Relaxed structures: Fm-3m TiN(100) on P213 FeSi(100)

2 cells of TiN(100) on 1 of FeSi(100), with [010] along [010]; the film is strained by +3.9% and +3.9% in the plane and −1.4% along its normal. The learned potential PET-MAD placed the film on the substrate, for up to three pairs of terminations. DFT then relaxed up to 6 Å on each side of the interface, with the rest of the substrate held and the rest of the film rigid, and the same atoms of each slab alone.

The interface (22 Fe, 12 N, 22 Si and 12 Ti atoms), relaxed in r2SCAN+rVV10:
68
Lattice="4.3987 0 0 0 4.3987 0 0 0 50.4" pbc="T T F"
Si 3.885 1.784 7.67
Fe 1.69 2.608 7.705
Si 1.798 0.404 8.337
Fe 3.938 3.939 8.547
Fe 0.479 1.694 9.778
Si 2.604 2.604 9.815
Si 0.401 3.992 10.641
Fe 2.691 0.493 10.733
Fe 1.706 2.692 11.931
Si 3.991 1.797 12.029
Si 1.798 0.401 12.824
Fe 3.902 3.902 12.919
Fe 0.497 1.703 14.126
Si 2.601 2.601 14.221
Si 0.401 3.997 15.024
Fe 2.696 0.497 15.119
Fe 1.703 2.696 16.325
Si 3.997 1.798 16.42
Si 1.798 0.401 17.223
Fe 3.902 3.902 17.318
Fe 0.497 1.703 18.524
Si 2.601 2.601 18.62
Si 0.401 3.997 19.422
Fe 2.696 0.497 19.517
Fe 1.703 2.696 20.724
Si 3.997 1.798 20.819
Si 1.798 0.401 21.622
Fe 3.902 3.902 21.717
Fe 0.497 1.703 22.923
Si 2.601 2.601 23.018
Si 0.401 3.997 23.821
Fe 2.696 0.497 23.916
Fe 1.703 2.696 25.122
Si 3.997 1.798 25.217
Si 1.799 0.402 26.022
Fe 3.904 3.903 26.109
Fe 0.498 1.705 27.314
Si 2.604 2.61 27.413
Si 0.407 3.993 28.221
Fe 2.696 0.502 28.292
Fe 1.714 2.697 29.499
Si 4.016 1.747 29.622
Si 1.71 0.578 30.411
Fe 3.87 3.869 30.576
N 1.681 1.148 32.333
Ti 1.676 3.272 32.33
Ti 3.885 1.19 32.375
N 3.894 3.345 32.387
Ti 1.693 1.114 34.428
N 3.888 1.122 34.406
N 1.692 3.313 34.405
Ti 3.892 3.33 34.401
N 1.693 1.116 36.5
Ti 3.893 1.123 36.495
Ti 1.693 3.313 36.494
N 3.892 3.325 36.479
Ti 1.692 1.121 38.571
N 3.895 1.12 38.55
N 1.695 3.319 38.55
Ti 3.891 3.32 38.571
Ti 3.893 1.119 40.631
Ti 1.694 3.318 40.631
N 1.695 1.119 40.65
N 3.894 3.318 40.65
Ti 1.696 1.117 42.595
Ti 3.895 3.317 42.595
N 3.896 1.12 42.743
N 1.696 3.32 42.743

The strained slab of Fm-3m TiN(100) alone (12 N and 12 Ti atoms), relaxed in r2SCAN+rVV10:
24
Lattice="4.3987 0 0 0 4.3987 0 0 0 24" pbc="T T F"
N 1.713 1.138 6.792
N 3.913 3.338 6.792
Ti 3.913 1.138 6.929
Ti 1.713 3.337 6.929
Ti 1.713 1.138 8.921
N 3.913 1.138 8.867
N 1.713 3.338 8.867
Ti 3.913 3.338 8.921
N 1.713 1.138 10.988
Ti 3.913 1.138 10.959
Ti 1.714 3.338 10.959
N 3.913 3.338 10.988
Ti 1.712 1.139 13.05
N 3.915 1.138 13.029
N 1.715 3.337 13.029
Ti 3.911 3.338 13.05
N 1.715 1.137 15.129
Ti 3.913 1.137 15.11
Ti 1.714 3.336 15.11
N 3.914 3.336 15.129
Ti 1.716 1.135 17.074
Ti 3.915 3.335 17.074
N 3.916 1.138 17.221
N 1.717 3.338 17.221
